Relaxed point defects in Lu6Ge4O17 (P2/c)

Each is one defect in a periodic cell, named by the atoms that it adds and removes. Nearby atoms may have rearranged, and its site needn't be the most stable one. Unless it was free, the lattice is the bulk crystal's, which may come from another functional.

Ge in place of one Lu atom (Ge17Lu23O68, charge +1), relaxed in r2SCAN:
108
Lattice="7.0098 0 9.7957 3.8803 6.8668 -9.787 -3.8803 6.8668 9.787" pbc="T T T"
Lu 3.056 8.026 -5.586
O 2.838 5.86 -5.319
O 4.47 7.837 -3.664
O 5.018 5.015 -3.24
Ge 4.093 6.412 -2.642
O 2.393 5.945 -2.494
O 3.45 9.224 -1.61
O 8.483 7.649 -1.064
Ge 1.732 9.377 -1.142
Ge 1.652 2.462 -1.004
O 4.733 6.683 -1.025
Lu 1.104 5.738 -0.738
Lu 1.051 12.591 -0.724
O 0.87 7.948 -0.574
O 0.773 1.04 -0.481
Lu 6.056 5.115 -0.229
O 1.613 10.638 0.076
O 1.516 3.771 0.162
Lu 4.798 8.587 0.164
O 4.907 10.769 1.018
O 4.833 3.96 1.137
O 2.373 6.073 1.069
O 6.131 7.083 1.081
O 7.494 4.651 1.38
O 3.101 8.747 1.587
O 3.093 1.897 1.74
Lu 2.822 4.086 1.928
Lu 2.874 10.933 1.867
Ge 2.111 0.493 2.225
Ge 2.135 7.387 2.214
O 0.428 0.983 2.434
O 0.448 7.876 2.431
O 8.548 7.846 2.529
O -0.996 3.586 2.571
Ge 6.84 7.4 2.672
Lu 6.085 4.085 3.024
Lu 6.125 10.94 2.962
O 5.893 8.774 3.272
O 1.453 11.453 3.522
O 1.416 4.703 3.563
O 2.839 0.095 3.787
O 6.574 6.097 3.827
O 2.892 7.014 3.768
O 4.11 10.811 3.752
O 4.07 3.965 3.856
Ge -0.243 11.256 3.914
Ge -0.247 4.389 3.986
Lu -0.869 7.981 4.18
O -1.154 5.801 4.461
Lu 4.055 1.728 4.594
Lu 4.13 8.61 4.643
O 7.465 10.654 4.705
O 7.441 3.804 4.755
O -0.412 9.933 5.065
Lu 2.896 11.973 5.137
O -0.247 3.078 5.213
Lu 2.842 5.15 5.174
O 8.206 7.949 5.428
Lu 7.891 5.769 5.618
Ge 7.235 2.495 5.905
O 2.657 2.87 5.912
Ge 7.264 9.359 5.873
O 4.123 6.74 6.006
O 0.498 7.561 5.97
O 2.913 9.786 6.003
O 4.124 13.615 5.999
O 5.498 2.308 6.204
O 5.576 9.089 6.248
O 1.094 4.796 6.7
Ge 0.982 2.798 6.756
Lu 0.907 9.638 6.804
Ge 0.15 6.287 7.147
O -1.551 5.901 7.319
O 7.923 10.193 7.307
O 7.92 3.247 7.372
O 6.579 5.869 7.361
O 6.547 12.763 7.374
Ge 4.886 6.334 7.548
Ge 4.853 13.213 7.561
Lu 4.156 2.758 7.872
Lu 4.162 9.633 7.899
O 3.884 4.934 8.042
O 3.9 11.823 8.114
O 2.016 2.797 8.378
O -0.527 9.081 8.434
O 0.914 6.727 8.678
O 4.63 7.608 8.736
O 2.145 9.78 8.699
Lu 2.197 5.185 9.519
O 5.426 3.062 9.691
O 5.47 9.932 9.673
Lu 0.921 8.613 10.055
O 6.268 5.778 10.336
O 6.207 12.656 10.314
Lu 5.915 1.091 10.531
Lu 5.984 7.974 10.506
O -1.489 6.078 10.841
Ge 5.313 11.242 10.834
Ge 5.368 4.371 10.871
O 2.191 7.004 10.887
O 3.658 4.666 11.129
O 4.65 7.825 12.247
O 5.998 10.493 12.296
Ge 2.949 7.381 12.447
O 1.966 8.758 13.006
O 2.668 6.081 13.603
O 4.238 7.934 15.188
Lu 3.95 5.749 15.416

Ge in place of one Lu atom (Ge17Lu23O68, charge -1), loosely relaxed in r2SCAN:
108
Lattice="7.0098 0 9.7957 3.8803 6.8668 -9.787 -3.8803 6.8668 9.787" pbc="T T T"
O 4.227 7.682 -7.351
Lu 2.996 8.005 -5.61
O 2.736 5.818 -5.386
O 4.314 7.643 -3.828
O 5.032 4.945 -3.148
Ge 4.063 6.354 -2.657
O 2.376 5.872 -2.471
O 0.981 10.152 -2.433
O 3.362 9.121 -1.338
Ge 1.677 2.456 -1.072
O 4.8 6.786 -1.11
O 8.485 7.603 -1.07
Ge 1.664 9.368 -0.981
Lu 1.102 5.729 -0.713
Lu 1.109 12.648 -0.72
O 0.778 1.07 -0.482
O 0.781 7.929 -0.517
Lu 6.064 5.21 -0.235
O 1.682 3.761 0.105
O 1.529 10.69 0.173
Lu 4.818 8.648 0.264
O 2.335 6.131 1.07
O 6.151 7.094 1.054
O 4.851 10.852 1.095
O 4.85 4.31 1.186
O 7.542 4.685 1.332
O 3.068 8.814 1.678
Lu 2.899 4.133 1.939
Lu 2.853 11.007 1.937
Ge 2.116 7.417 2.243
Ge 2.083 0.497 2.357
O -0.896 3.584 2.421
O 0.42 7.876 2.431
O 2.872 2.065 2.466
O 8.517 7.895 2.486
Ge 6.833 7.399 2.654
Lu 6.102 4.082 2.965
Lu 6.113 10.956 2.98
O 5.857 8.774 3.21
O 1.432 4.769 3.558
O 1.432 11.4 3.594
O 6.589 6.099 3.809
O 2.899 7.038 3.782
O 4.116 10.794 3.813
O 2.855 13.649 3.842
O 4.154 4.054 3.858
Ge -0.249 4.411 3.869
Ge -0.284 11.245 3.896
Lu -0.898 8.001 4.156
O -1.186 5.811 4.362
Lu 4.01 1.752 4.502
Lu 4.145 8.61 4.648
O 7.468 3.792 4.726
O 7.411 10.649 4.759
O -0.399 3.098 5.028
O -0.48 9.948 5.066
Lu 2.891 5.148 5.168
Lu 2.909 11.939 5.213
O 8.153 7.928 5.43
Lu 7.876 5.735 5.616
Ge 7.233 2.484 5.872
O 0.502 7.615 5.872
Ge 7.271 9.354 5.94
O 2.874 2.896 5.974
O 4.154 6.747 6.01
O 2.908 9.732 6.027
O 4.157 13.573 5.996
O 5.529 2.245 6.168
O 5.574 9.096 6.291
O 1.151 4.958 6.618
Lu 0.899 2.782 6.802
Lu 0.882 9.623 6.776
Ge 0.197 6.381 7.086
O -1.488 5.911 7.309
O 7.887 3.266 7.352
O 6.601 5.89 7.37
O 6.592 12.745 7.379
Ge 4.886 13.179 7.548
Ge 4.907 6.33 7.552
Lu 4.17 2.734 7.831
Lu 4.114 9.582 7.92
O 3.951 4.923 8.066
O 3.908 11.774 8.069
O -0.573 8.918 8.236
O 1.05 6.775 8.601
O 2.167 2.901 8.674
O 4.628 7.597 8.738
O 2.072 9.614 8.722
Lu 2.23 5.107 9.507
O 5.537 3.045 9.594
O 5.481 9.914 9.641
Ge 0.951 8.407 9.802
O 6.234 5.777 10.297
O 6.233 12.655 10.253
Lu 5.917 1.085 10.509
Lu 5.928 7.957 10.519
Ge 5.366 4.331 10.777
O 2.332 6.93 10.807
Ge 5.348 11.241 10.784
O -1.462 6.178 10.871
O 3.66 4.519 11.112
O 6.036 10.477 12.238
O 4.631 7.876 12.257
Ge 2.925 7.401 12.396
O 1.998 8.764 13.032
O 2.71 6.088 13.569
O 4.275 7.924 15.22
Lu 3.972 5.757 15.394
